Relaxed structures: TiCu7Al5

In TiCu7Al5, one Al atom in 10 (next to 6 Cu) was replaced by Si or Zn. All runs used one cell of 26 atoms, in which the atoms and the lattice relaxed.

TiCu7Al5 (C2), relaxed in r2SCAN:
{"group": "C2", "cell": {"a": 9.698, "b": 8.435, "c": 4.871, "beta": 120.09}, "sites": [["Al", "2a", 0, 0.3486, 0], ["Al", "2a", 0, 0.6677, 0], ["Al", "2b", 0, 0.1891, 0.5], ["Al", "4c", 0.1601, 0.5089, 0.6598], ["Cu", "2b", 0, 0.7995, 0.5], ["Cu", "4c", 0.2272, 0.0023, 0.7276], ["Cu", "4c", 0.2474, 0.2552, 0.498], ["Cu", "4c", 0.2475, 0.2553, 0.9967], ["Ti", "2a", 0, 0.002, 0]]}

TiCu7Al5 (C2), relaxed in PBEsol:
{"group": "C2", "cell": {"a": 9.674, "b": 8.414, "c": 4.87, "beta": 120.17}, "sites": [["Al", "2a", 0, 0.3474, 0], ["Al", "2a", 0, 0.6693, 0], ["Al", "2b", 0, 0.1849, 0.5], ["Al", "4c", 0.1608, 0.5091, 0.6606], ["Cu", "2b", 0, 0.8036, 0.5], ["Cu", "4c", 0.2294, 0.0022, 0.7297], ["Cu", "4c", 0.2474, 0.2552, 0.4981], ["Cu", "4c", 0.2475, 0.2552, 0.9966], ["Ti", "2a", 0, 0.0017, 0]]}

TiCu7Al5 (C2), relaxed in r2SCAN+D3(BJ)-ATM:
{"group": "C2", "cell": {"a": 9.661, "b": 8.402, "c": 4.85, "beta": 120.08}, "sites": [["Al", "2a", 0, 0.3487, 0], ["Al", "2a", 0, 0.6676, 0], ["Al", "2b", 0, 0.1893, 0.5], ["Al", "4c", 0.1599, 0.5088, 0.6597], ["Cu", "2b", 0, 0.7996, 0.5], ["Cu", "4c", 0.227, 0.0023, 0.7273], ["Cu", "4c", 0.2474, 0.2552, 0.498], ["Cu", "4c", 0.2475, 0.2552, 0.9967], ["Ti", "2a", 0, 0.0021, 0]]}

TiCu7Al5 (C2), relaxed in HISS:
{"group": "C2", "cell": {"a": 9.735, "b": 8.457, "c": 4.931, "beta": 120.38}, "sites": [["Al", "2a", 0, 0.347, 0], ["Al", "2a", 0, 0.6704, 0], ["Al", "2b", 0, 0.1876, 0.5], ["Al", "4c", 0.1628, 0.5091, 0.6623], ["Cu", "2b", 0, 0.7991, 0.5], ["Cu", "4c", 0.2285, 0.0022, 0.729], ["Cu", "4c", 0.2464, 0.2551, 0.4974], ["Cu", "4c", 0.2466, 0.2551, 0.9954], ["Ti", "2a", 0, 0.0032, 0]]}

TiCu7Al5 (C2), relaxed in HSE06:
{"group": "C2", "cell": {"a": 9.763, "b": 8.485, "c": 4.935, "beta": 120.3}, "sites": [["Al", "2a", 0, 0.3475, 0], ["Al", "2a", 0, 0.67, 0], ["Al", "2b", 0, 0.1869, 0.5], ["Al", "4c", 0.1617, 0.509, 0.6613], ["Cu", "2b", 0, 0.8002, 0.5], ["Cu", "4c", 0.2286, 0.0022, 0.7291], ["Cu", "4c", 0.2466, 0.255, 0.4975], ["Cu", "4c", 0.2468, 0.2551, 0.9957], ["Ti", "2a", 0, 0.0033, 0]]}

Si substituting for Al (next to 6 Cu) in TiCu7Al5 (C2), 1 in 10, relaxed in r2SCAN:
26
Lattice="-2.4303 4.174 4.2207 2.4303 -4.174 4.2207 7.2819 4.1687 -4.2207" pbc="T T T"
Al 7.274 4.171 -1.433
Al 4.859 2.834 -0.074
Al 4.849 5.506 -0.074
Cu 2.417 1.849 -0.017
Cu 7.29 1.905 -0.008
Al 2.434 4.169 1.257
Al 7.274 4.171 1.257
Cu 7.284 -0.004 1.677
Cu 2.428 -0.001 1.763
Cu 1.2 2.147 2.061
Cu 3.646 2.117 2.058
Cu 6.07 2.115 2.079
Cu 3.638 6.225 2.079
Cu 6.062 6.223 2.058
Si -0.002 4.173 2.642
Al 4.854 4.17 2.663
Al 4.864 -0.005 2.788
Al 2.424 -1.341 4.128
Al 2.432 1.339 4.128
Cu 0.009 2.322 4.204
Cu 4.848 2.261 4.213
Ti -2.35 4.174 4.173
Ti 2.345 4.171 4.173
Cu 1.223 -2.025 6.302
Cu 1.226 2.025 6.282
Cu 3.633 2.022 6.302

Si substituting for Al (next to 6 Cu) in TiCu7Al5 (C2), 1 in 10, relaxed in PBEsol:
26
Lattice="-2.4288 4.1627 4.2115 2.4288 -4.1627 4.2115 7.2763 4.1567 -4.2115" pbc="T T T"
Al 7.264 4.161 -1.445
Al 4.854 2.821 -0.075
Al 4.846 5.495 -0.075
Cu 2.416 1.853 -0.014
Cu 7.284 1.925 -0.007
Al 2.437 4.155 1.26
Al 7.263 4.161 1.26
Cu 7.279 -0.004 1.63
Cu 2.426 -0.001 1.74
Cu 1.199 2.142 2.058
Cu 3.645 2.112 2.055
Cu 6.065 2.111 2.075
Cu 1.203 6.177 2.078
Cu 3.635 6.206 2.075
Cu 6.055 6.204 2.055
Si -0.003 4.161 2.661
Al 4.85 4.158 2.708
Al 4.865 -0.007 2.766
Al 2.424 -1.341 4.118
Al 2.429 1.338 4.118
Cu 4.845 2.228 4.204
Cu 0.008 2.306 4.197
Ti -2.333 4.163 4.163
Ti 2.328 4.159 4.163
Cu 1.22 -2.017 6.289
Cu 1.225 2.018 6.269

Si substituting for Al (next to 6 Cu) in TiCu7Al5 (C2), 1 in 10, relaxed in r2SCAN+D3(BJ)-ATM:
26
Lattice="-2.4197 4.1588 4.2048 2.4197 -4.1588 4.2048 7.2504 4.1537 -4.2048" pbc="T T T"
Al 7.242 4.156 -1.425
Al 4.838 2.825 -0.073
Al 4.828 5.485 -0.073
Cu 2.407 1.84 -0.017
Cu 7.259 1.895 -0.009
Al 2.423 4.154 1.251
Al 7.243 4.155 1.251
Cu 7.253 -0.004 1.67
Cu 2.418 -0.001 1.754
Cu 1.195 2.138 2.054
Cu 3.63 2.109 2.051
Cu 6.043 2.107 2.071
Cu 3.622 6.203 2.071
Cu 6.036 6.201 2.051
Si -0.002 4.158 2.627
Al 4.833 4.155 2.649
Al 4.843 -0.005 2.78
Al 2.413 -1.335 4.114
Al 2.422 1.332 4.114
Cu 0.009 2.316 4.188
Cu 4.827 2.256 4.196
Ti -2.343 4.159 4.159
Ti 2.339 4.156 4.159
Cu 1.217 -2.019 6.278
Cu 1.22 2.018 6.259
Cu 3.618 2.016 6.278

Si substituting for Al (next to 6 Cu) in TiCu7Al5 (C2), 1 in 10, relaxed in HISS:
26
Lattice="-2.4544 4.1821 4.2348 2.4544 -4.1821 4.2348 7.3521 4.1757 -4.2348" pbc="T T T"
Al 7.345 4.174 -1.46
Al 4.906 2.821 -0.074
Al 4.895 5.534 -0.074
Cu 2.441 1.866 -0.017
Cu 7.359 1.915 -0.007
Al 2.453 4.18 1.273
Al 7.348 4.175 1.273
Cu 7.355 -0.005 1.68
Cu 2.452 -0.002 1.768
Cu 3.681 2.131 2.067
Cu 6.128 2.128 2.091
Cu 1.208 2.156 2.065
Cu 3.673 6.227 2.091
Cu 6.12 6.224 2.067
Si -0.003 4.18 2.67
Al 4.901 4.177 2.686
Al 4.91 -0.001 2.775
Al 2.446 -1.364 4.139
Al 2.458 1.361 4.139
Cu 0.008 2.313 4.217
Cu 4.896 2.257 4.228
Ti -2.357 4.183 4.181
Ti 2.352 4.178 4.181
Cu 1.239 -2.024 6.323
Cu 1.241 2.023 6.3
Cu 3.664 2.021 6.323

Si substituting for Al (next to 6 Cu) in TiCu7Al5 (C2), 1 in 10, relaxed in HSE06:
26
Lattice="-2.4584 4.1976 4.2493 2.4584 -4.1976 4.2493 7.3627 4.1903 -4.2493" pbc="T T T"
Al 7.353 4.189 -1.464
Al 4.913 2.837 -0.073
Al 4.902 5.547 -0.073
Cu 2.444 1.878 -0.016
Cu 7.37 1.928 -0.006
Al 2.462 4.194 1.272
Al 7.353 4.191 1.272
Cu 7.366 -0.005 1.671
Cu 2.455 -0.002 1.766
Cu 3.687 2.137 2.074
Cu 6.137 2.135 2.099
Cu 1.21 2.163 2.073
Cu 3.678 6.249 2.099
Cu 6.128 6.247 2.074
Si -0.003 4.196 2.69
Al 4.907 4.192 2.713
Al 4.92 -0.003 2.785
Al 2.45 -1.36 4.154
Al 2.46 1.357 4.154
Cu 0.008 2.316 4.233
Cu 4.903 2.259 4.243
Ti -2.35 4.2 4.191
Ti 2.344 4.192 4.191
Cu 1.239 -2.031 6.346
Cu 1.242 2.031 6.322
Cu 3.671 2.027 6.346

Zn substituting for Al (next to 6 Cu) in TiCu7Al5 (C2), 1 in 10, relaxed in r2SCAN:
26
Lattice="-2.4245 4.1983 4.2242 2.4245 -4.1983 4.2242 7.2704 4.1965 -4.2242" pbc="T T T"
Al 7.267 4.192 -1.411
Al 4.843 2.854 -0.075
Al 4.85 5.54 -0.075
Cu 2.423 1.9 -0.023
Cu 7.269 1.909 -0.021
Al 2.391 4.195 1.289
Cu 2.424 0 1.711
Cu 7.271 -0.001 1.675
Cu 1.204 2.105 2.062
Cu 3.637 2.124 2.065
Cu 6.058 2.125 2.067
Cu 3.635 6.269 2.067
Cu 6.057 6.27 2.065
Zn -0.001 4.198 2.607
Al 4.847 4.197 2.644
Al 4.851 0.004 2.813
Al 2.425 -1.348 4.148
Al 2.422 1.347 4.148
Cu 0 2.297 4.201
Cu 4.848 2.287 4.203
Ti -2.384 4.198 4.212
Ti 2.382 4.198 4.212
Al 0.032 0.003 5.513
Cu 1.218 -2.091 6.29
Cu 1.219 2.093 6.287
Cu 3.629 2.09 6.29

Zn substituting for Al (next to 6 Cu) in TiCu7Al5 (C2), 1 in 10, relaxed in PBEsol:
26
Lattice="-2.4241 4.1844 4.2132 2.4241 -4.1844 4.2132 7.27 4.183 -4.2132" pbc="T T T"
Al 7.262 4.179 -1.42
Al 4.842 2.84 -0.075
Al 4.851 5.527 -0.075
Cu 2.424 1.899 -0.023
Cu 7.268 1.929 -0.02
Al 2.392 4.178 1.295
Cu 7.271 -0.001 1.624
Cu 2.424 0 1.687
Cu 1.204 2.097 2.057
Cu 3.638 2.119 2.06
Cu 6.058 2.12 2.063
Cu 3.635 6.247 2.063
Cu 6.055 6.248 2.06
Zn -0.001 4.184 2.613
Al 4.846 4.183 2.687
Al 4.855 0.003 2.793
Al 2.427 -1.349 4.137
Al 2.421 1.348 4.137
Cu -0.001 2.284 4.191
Cu 4.849 2.253 4.194
Ti -2.364 4.184 4.202
Ti 2.363 4.184 4.202
Al 0.031 0.005 5.508
Cu 1.218 -2.084 6.274
Cu 1.219 2.086 6.27
Cu 3.63 2.083 6.274

Zn substituting for Al (next to 6 Cu) in TiCu7Al5 (C2), 1 in 10, relaxed in r2SCAN+D3(BJ)-ATM:
26
Lattice="-2.4142 4.1825 4.2085 2.4142 -4.1825 4.2085 7.2397 4.1809 -4.2085" pbc="T T T"
Al 7.237 4.176 -1.404
Al 4.823 2.845 -0.074
Al 4.83 5.518 -0.074
Cu 2.413 1.891 -0.023
Cu 7.239 1.898 -0.021
Al 2.38 4.179 1.283
Cu 2.413 0 1.702
Cu 7.24 -0.001 1.67
Cu 1.199 2.097 2.055
Cu 3.621 2.116 2.058
Cu 6.033 2.117 2.059
Cu 3.62 6.246 2.059
Cu 6.032 6.246 2.058
Zn -0.001 4.182 2.595
Al 4.826 4.181 2.629
Al 4.83 0.004 2.805
Al 2.415 -1.341 4.134
Al 2.412 1.34 4.134
Cu 0 2.29 4.185
Cu 4.828 2.282 4.187
Ti -2.375 4.182 4.196
Ti 2.374 4.182 4.196
Al 0.033 0.003 5.491
Cu 1.213 -2.083 6.267
Cu 1.214 2.085 6.264
Cu 3.614 2.082 6.267

Zn substituting for Al (next to 6 Cu) in TiCu7Al5 (C2), 1 in 10, relaxed in HISS:
26
Lattice="-2.4636 4.199 4.2306 2.4636 -4.199 4.2306 7.3886 4.1977 -4.2306" pbc="T T T"
Al 7.389 4.193 -1.437
Al 4.923 2.83 -0.077
Al 4.928 5.567 -0.077
Cu 2.463 1.922 -0.021
Cu 7.388 1.914 -0.023
Al 2.426 4.198 1.304
Cu 2.463 0 1.717
Cu 7.389 -0.001 1.7
Cu 1.223 2.111 2.068
Cu 3.697 2.132 2.07
Cu 6.155 2.131 2.07
Cu 3.696 6.265 2.07
Cu 6.154 6.264 2.07
Zn -0.001 4.199 2.627
Al 4.926 4.198 2.642
Al 4.925 0.004 2.794
Al 2.465 -1.372 4.153
Al 2.461 1.371 4.153
Cu 0 2.276 4.21
Cu 4.926 2.283 4.208
Ti -2.44 4.198 4.209
Ti 2.439 4.199 4.209
Al 0.037 0 5.535
Cu 1.24 -2.087 6.299
Cu 1.24 2.087 6.298
Cu 3.686 2.086 6.299

Zn substituting for Al (next to 6 Cu) in TiCu7Al5 (C2), 1 in 10, relaxed in HSE06:
26
Lattice="-2.462 4.2173 4.2476 2.462 -4.2173 4.2476 7.3827 4.2154 -4.2476" pbc="T T T"
Al 7.382 4.21 -1.437
Al 4.919 2.851 -0.076
Al 4.924 5.58 -0.076
Cu 2.461 1.934 -0.021
Cu 7.382 1.926 -0.023
Al 2.427 4.215 1.306
Cu 2.461 0 1.705
Cu 7.384 -0.001 1.687
Cu 1.222 2.118 2.076
Cu 3.694 2.14 2.079
Cu 6.15 2.139 2.078
Cu 3.693 6.292 2.078
Cu 6.149 6.292 2.079
Zn -0.001 4.217 2.652
Al 4.922 4.216 2.668
Al 4.923 0.004 2.81
Al 2.463 -1.367 4.17
Al 2.459 1.367 4.17
Cu -0.001 2.282 4.227
Cu 4.924 2.289 4.225
Ti -2.436 4.217 4.227
Ti 2.434 4.217 4.227
Al 0.034 0.001 5.553
Cu 1.239 -2.097 6.324
Cu 1.238 2.098 6.323
Cu 3.684 2.096 6.324
